Relaxed surfaces of Ge5Pd5Mg4Li12Te3 (R3m)

Miller indices refer to the conventional cell with roughly a = 4.4 Å, c = 87.9 Å. A slab's termination, or an adsorbate's site, needn't be the most stable one. Unless it was free, the lattice is the bulk crystal's, which may come from another functional.

A (0001) slab (5 Ge, 12 Li, 4 Mg, 5 Pd and 3 Te atoms), relaxed in r2SCAN+rVV10 with the first 21 atoms held:
29
Lattice="4.3878 0 0 -2.1939 3.8 0 0 0 41.8613" pbc="T T F"
Ge 0 2.533 11.988
Pd 0 0 12.63
Mg 2.194 1.267 13.571
Li 0 2.533 14.588
Ge 0 0 15.369
Pd 2.194 1.267 16.266
Mg 0 2.533 17.194
Li 0 0 18.087
Ge 2.194 1.267 18.955
Pd 0 2.533 19.847
Mg 0 0 20.749
Li 2.194 1.267 21.622
Ge 0 2.533 22.534
Pd 0 0 23.426
Mg 2.194 1.267 24.305
Li 0 2.533 25.259
Ge 0 0 26.089
Pd 2.194 1.267 26.902
Li 0 2.533 27.733
Li 0 0 28.694
Te 2.194 1.267 29.795
Li 0 0 7.31
Te 2.194 1.267 8.078
Li 0 2.533 9.169
Li 2.194 1.267 10.822
Li 0 2.533 30.897
Li 2.194 1.267 32.651
Te 0 2.533 33.708
Li 0 0 34.496

A (0001) slab (5 Ge, 12 Li, 4 Mg, 5 Pd and 3 Te atoms), relaxed in r2SCAN+rVV10 with the first 20 atoms held:
29
Lattice="4.3878 0 0 -2.1939 3.8 0 0 0 42.7257" pbc="T T F"
Te 0 2.533 12.127
Li 0 0 13.168
Li 0 2.533 14.993
Te 0 0 15.934
Li 2.194 1.267 17.037
Li 0 0 18.686
Ge 2.194 1.267 19.82
Pd 0 2.533 20.462
Mg 0 0 21.404
Li 2.194 1.267 22.421
Ge 0 2.533 23.202
Pd 0 0 24.099
Mg 2.194 1.267 25.027
Li 0 2.533 25.92
Ge 0 0 26.788
Pd 2.194 1.267 27.68
Mg 0 2.533 28.582
Li 0 0 29.455
Ge 2.194 1.267 30.367
Pd 0 2.533 31.259
Li 0 0 7.489
Te 2.194 1.267 8.283
Li 0 2.533 9.331
Li 2.194 1.267 11.122
Mg 0 0 32.072
Li 2.194 1.267 33.169
Ge 0 2.533 34.231
Pd 0 0 34.581
Li 2.194 1.267 35.735
